Relaxed structures: Pd6InSb

One point defect at a time was put into Pd6InSb: Pd vacancy (site 2 of 2); Sb vacancy; In-on-Sb antisite. The perfect cell has 32 atoms. Its lattice was held, and the atoms relaxed.

A neutral Pd vacancy (site 2 of 2) in Pd6InSb (P4/mmm), 32-atom cell, relaxed in r2SCAN:
{"group": "Imm2", "cell": {"a": 8.015, "b": 15.993, "c": 8.015}, "sites": [["In", "4d", 0, 0.1247, 0.9984], ["In", "4d", 0, 0.379, 0.0061], ["Pd", "2a", 0, 0, 0.2412], ["Pd", "2a", 0, 0, 0.7558], ["Pd", "2b", 0, 0.5, 0.7573], ["Pd", "4c", 0.2347, 0.5, 0.4961], ["Pd", "4c", 0.2448, 0, 0.5013], ["Pd", "4d", 0, 0.2499, 0.2504], ["Pd", "4d", 0, 0.2519, 0.7474], ["Pd", "8e", 0.2463, 0.3756, 0.2511], ["Pd", "8e", 0.2476, 0.251, 0.9991], ["Pd", "8e", 0.2495, 0.1242, 0.2486], ["Sb", "4d", 0, 0.1252, 0.5013], ["Sb", "4d", 0, 0.3739, 0.4991]]}

A neutral Pd vacancy (site 2 of 2) in Pd6InSb (P4/mmm), 32-atom cell, relaxed in PBEsol:
{"group": "Imm2", "cell": {"a": 7.958, "b": 15.865, "c": 7.958}, "sites": [["In", "4d", 0, 0.1208, 0.0066], ["In", "4d", 0, 0.3752, 0.9986], ["Pd", "2a", 0, 0, 0.755], ["Pd", "2b", 0, 0.5, 0.2436], ["Pd", "2b", 0, 0.5, 0.7541], ["Pd", "4c", 0.2377, 0, 0.4965], ["Pd", "4c", 0.2456, 0.5, 0.501], ["Pd", "4d", 0, 0.2478, 0.7478], ["Pd", "4d", 0, 0.25, 0.2503], ["Pd", "8e", 0.2472, 0.1245, 0.2512], ["Pd", "8e", 0.2482, 0.249, 0.9993], ["Pd", "8e", 0.2498, 0.3757, 0.2488], ["Sb", "4d", 0, 0.1254, 0.4978], ["Sb", "4d", 0, 0.3748, 0.501]]}

A neutral Sb vacancy in Pd6InSb (P4/mmm), 32-atom cell, relaxed in r2SCAN:
{"group": "I4/mmm", "cell": {"a": 8.015, "c": 15.993}, "sites": [["In", "4c", 0, 0.5, 0], ["In", "4d", 0, 0.5, 0.25], ["Pd", "8f", 0.25, 0.25, 0.25], ["Pd", "8h", 0.249, 0.249, 0], ["Pd", "16n", 0, 0.2487, 0.1256], ["Pd", "16n", 0, 0.25, 0.376], ["Sb", "2a", 0, 0, 0], ["Sb", "4e", 0, 0, 0.2582]]}

A neutral Sb vacancy in Pd6InSb (P4/mmm), 32-atom cell, relaxed in PBEsol:
{"group": "I4/mmm", "cell": {"a": 7.958, "c": 15.865}, "sites": [["In", "4c", 0, 0.5, 0], ["In", "4d", 0, 0.5, 0.25], ["Pd", "8f", 0.25, 0.25, 0.25], ["Pd", "8h", 0.2499, 0.2499, 0.5], ["Pd", "16n", 0, 0.2487, 0.1255], ["Pd", "16n", 0, 0.2491, 0.3763], ["Sb", "2a", 0, 0, 0], ["Sb", "4e", 0, 0, 0.2569]]}

A neutral In-on-Sb antisite in Pd6InSb (P4/mmm), 32-atom cell, relaxed in r2SCAN:
{"group": "I4/mmm", "cell": {"a": 8.015, "c": 15.993}, "sites": [["In", "2b", 0, 0, 0.5], ["In", "4c", 0, 0.5, 0], ["In", "4d", 0, 0.5, 0.25], ["Pd", "8f", 0.25, 0.25, 0.25], ["Pd", "8h", 0.248, 0.248, 0], ["Pd", "16n", 0, 0.2489, 0.1261], ["Pd", "16n", 0, 0.2504, 0.3752], ["Sb", "2a", 0, 0, 0], ["Sb", "4e", 0, 0, 0.2527]]}

A neutral In-on-Sb antisite in Pd6InSb (P4/mmm), 32-atom cell, relaxed in PBEsol:
{"group": "I4/mmm", "cell": {"a": 7.958, "c": 15.865}, "sites": [["In", "2b", 0, 0, 0.5], ["In", "4c", 0, 0.5, 0], ["In", "4d", 0, 0.5, 0.25], ["Pd", "8f", 0.25, 0.25, 0.25], ["Pd", "8h", 0.2483, 0.2483, 0], ["Pd", "16n", 0, 0.2488, 0.1259], ["Pd", "16n", 0, 0.2503, 0.3751], ["Sb", "2a", 0, 0, 0], ["Sb", "4e", 0, 0, 0.2524]]}
